Relaxed structures: Im-3m W(110) on F-43m BeSe(110)

8 cells of W(110) on 3 of BeSe(110), with [001] along [1-1-2]; the film is strained by −0.1% and −0.1% in the plane and +0.2% along its normal. The learned potential PET-MAD placed the film on the substrate, for up to three pairs of terminations. DFT then relaxed up to 6 Å on each side of the interface, with the rest of the substrate held and the rest of the film rigid, and the same atoms of each slab alone.

The interface (Be30Se30W48), relaxed in r2SCAN+rVV10:
108
Lattice="3.6455 5.1555 0 -7.291 5.1555 0 0 0 43.2" pbc="T T F"
Se 0.002 1.208 6.773
Se -3.643 6.363 6.773
Se 0.002 6.363 6.773
Be -1.821 2.209 7.321
Be -5.466 7.365 7.321
Be -1.821 7.365 7.321
Be 0.003 0.011 8.651
Se -5.467 3.871 8.713
Se -1.821 3.871 8.713
Se 1.824 3.871 8.713
Be -3.643 5.167 8.651
Be 0.003 5.167 8.651
Se 0.001 1.28 10.52
Be -1.821 2.573 10.542
Se -3.645 6.436 10.52
Se 0.001 6.436 10.52
Be -5.467 7.729 10.542
Be -1.821 7.729 10.542
Be 0 0 12.342
Se -5.468 3.867 12.342
Se -1.823 3.867 12.342
Se 1.823 3.867 12.342
Be -3.646 5.155 12.342
Be 0 5.155 12.342
Se 0 1.289 14.164
Be -1.823 2.578 14.164
Be 1.823 2.578 14.164
Se -3.646 6.444 14.164
Se 0 6.444 14.164
Be -1.823 7.733 14.164
Be 0 0 15.987
Se -5.468 3.867 15.987
Se -1.823 3.867 15.987
Se 1.823 3.867 15.987
Be -3.646 5.155 15.987
Be 0 5.155 15.987
Se 0 1.289 17.81
Be -1.823 2.578 17.81
Be 1.823 2.578 17.81
Se -3.646 6.444 17.81
Se 0 6.444 17.81
Be -1.823 7.733 17.81
Se -5.448 3.929 19.593
Se -1.815 3.89 19.61
Be 3.602 5.099 19.596
Be -3.604 5.18 19.636
Be 0 5.153 19.645
Se 1.791 3.821 19.652
Be -1.833 2.553 21.336
Se -0.091 1.198 21.398
Se -3.548 6.491 21.44
Se -0.022 6.499 21.443
Be -5.491 7.567 21.388
Be -1.794 7.845 21.39
Se 1.563 3.2 23.424
Se -1.871 3.505 23.446
Se -5.394 3.943 23.356
Be -0.549 0.622 23.499
Be -0.096 6.119 23.634
Be -2.919 6.178 23.563
W -0.04 2.301 25.292
W -3.785 4.776 25.314
W 1.72 4.85 25.345
W -1.884 7.425 25.342
W -2.758 2.223 25.439
W -6.538 4.877 25.428
W -1.061 4.88 25.424
W -4.552 7.354 25.417
W -0.999 0.979 27.61
W -4.636 3.54 27.584
W -1.906 3.545 27.611
W 0.822 3.548 27.572
W -5.549 6.124 27.571
W -2.809 6.106 27.613
W -0.087 6.119 27.623
W -3.729 8.695 27.589
W -2.822 2.26 29.836
W -0.076 2.254 29.817
W -6.458 4.833 29.823
W -3.733 4.834 29.82
W -0.988 4.829 29.834
W 1.745 4.831 29.822
W -4.643 7.414 29.822
W -1.91 7.412 29.825
W -0.995 0.967 32.065
W -4.64 3.544 32.065
W -1.906 3.544 32.065
W 0.828 3.544 32.065
W -5.552 6.122 32.065
W -2.818 6.122 32.065
W -0.083 6.122 32.065
W -3.729 8.7 32.065
W -2.816 2.257 34.294
W -0.082 2.257 34.294
W -6.462 4.835 34.294
W -3.728 4.835 34.294
W -0.994 4.835 34.294
W 1.741 4.835 34.294
W -4.639 7.412 34.294
W -1.905 7.412 34.294
W -0.994 0.969 36.446
W -4.639 3.547 36.446
W -1.905 3.547 36.446
W 0.829 3.547 36.446
W -5.551 6.125 36.446
W -2.817 6.125 36.446
W -0.083 6.125 36.446
W -3.728 8.703 36.446

The strained slab of Im-3m W(110) alone (W48), relaxed in r2SCAN+rVV10:
48
Lattice="3.6455 5.1555 0 -7.291 5.1555 0 0 0 25.6" pbc="T T F"
W -2.834 2.296 7.279
W -0.1 2.296 7.279
W -6.479 4.874 7.279
W -3.745 4.874 7.279
W -1.011 4.874 7.279
W 1.723 4.874 7.279
W -4.656 7.452 7.279
W -1.923 7.452 7.279
W -1.011 1.008 9.441
W -4.657 3.585 9.441
W -1.923 3.585 9.441
W 0.812 3.585 9.441
W -5.568 6.163 9.441
W -2.834 6.163 9.441
W -0.1 6.163 9.441
W -3.745 8.741 9.442
W -2.834 2.296 11.682
W -0.1 2.296 11.682
W -6.479 4.874 11.682
W -3.745 4.874 11.682
W -1.011 4.874 11.682
W 1.723 4.874 11.682
W -4.657 7.452 11.682
W -1.923 7.452 11.682
W -1.011 1.008 13.921
W -4.657 3.585 13.921
W -1.923 3.585 13.921
W 0.811 3.585 13.921
W -5.568 6.163 13.921
W -2.834 6.163 13.921
W -0.1 6.163 13.921
W -3.745 8.741 13.921
W -2.833 2.298 16.15
W -0.099 2.298 16.15
W -6.478 4.876 16.15
W -3.744 4.876 16.15
W -1.01 4.876 16.15
W 1.724 4.876 16.15
W -4.655 7.453 16.15
W -1.921 7.453 16.15
W -1.01 1.01 18.302
W -4.656 3.588 18.302
W -1.922 3.588 18.302
W 0.812 3.588 18.302
W -5.567 6.166 18.302
W -2.833 6.166 18.302
W -0.099 6.166 18.302
W -3.745 8.743 18.302
